Relaxed structures: P-3m1 TiSe2(0001) on P42/nmc ZrO2(101)

2 cells of TiSe2(0001) on 1 of ZrO2(101), with [11-20] along [010]; the film is strained by +2.9% and +1.4% in the plane and −1.0% along its normal. The learned potential PET-MAD placed the film on the substrate, for up to three pairs of terminations. DFT then relaxed up to 6 Å on each side of the interface, with the rest of the substrate held and the rest of the film rigid, and the same atoms of each slab alone.

The interface (28 O, 8 Se, 4 Ti and 14 Zr atoms), relaxed in r2SCAN+rVV10:
54
Lattice="3.5958 0 0 0 6.3232 0 0 0 44.8" pbc="T T F"
O 1.778 5.756 7.053
O 0.002 2.259 7.269
Zr 1.793 1.315 7.883
Zr 0.019 4.576 7.999
O 1.805 3.701 8.572
O 3.587 0.112 8.831
O 1.793 1.537 9.967
O 0.005 4.298 10.235
Zr 1.799 3.415 10.828
Zr 0.002 0.289 10.882
O 1.799 5.743 11.454
O 3.595 2.171 11.733
O 1.798 3.611 12.917
O 0 0.022 13.212
Zr 0 2.328 13.804
Zr 1.798 5.489 13.804
O 1.798 1.471 14.396
O 0 4.206 14.691
O 1.798 5.655 15.875
O 0 2.067 16.17
Zr 1.798 1.211 16.762
Zr 0 4.372 16.762
O 1.798 3.516 17.354
O 0 6.251 17.649
O 1.798 1.377 18.833
O 0 4.112 19.128
Zr 0 0.094 19.72
Zr 1.798 3.256 19.72
O 1.798 5.561 20.311
O 0 1.973 20.606
O 1.797 3.41 21.794
O 0.001 6.174 22.072
Zr 1.799 5.301 22.649
Zr 0.003 2.163 22.694
O 1.801 1.282 23.296
O 3.594 4.052 23.544
O 1.794 5.468 24.703
O 0.004 1.902 24.962
Zr 1.807 1.025 25.539
Zr 3.595 4.263 25.62
O 1.799 3.317 26.22
O 3.586 6.149 26.441
Se 1.798 1.036 28.858
Se 0.001 4.194 28.889
Ti 0.004 2.098 30.365
Ti 1.801 5.256 30.365
Se 1.799 3.15 31.849
Se 0.002 6.316 31.846
Se 1.806 1.051 34.881
Se 0.009 4.213 34.881
Ti 0.005 2.119 36.374
Ti 1.803 5.281 36.374
Se 0.008 0.009 37.861
Se 1.806 3.171 37.861

The strained slab of P-3m1 TiSe2(0001) alone (8 Se and 4 Ti atoms), relaxed in r2SCAN+rVV10:
12
Lattice="3.5958 0 0 0 6.3232 0 0 0 22.4" pbc="T T F"
Se 1.812 1.03 6.715
Se 0.014 4.191 6.715
Ti 0.015 2.089 8.205
Ti 1.813 5.251 8.205
Se 1.812 3.148 9.689
Se 0.014 6.31 9.689
Se 1.817 1.047 12.667
Se 0.019 4.208 12.667
Ti 0.015 2.115 14.16
Ti 1.813 5.277 14.16
Se 0.019 0.005 15.647
Se 1.817 3.167 15.647
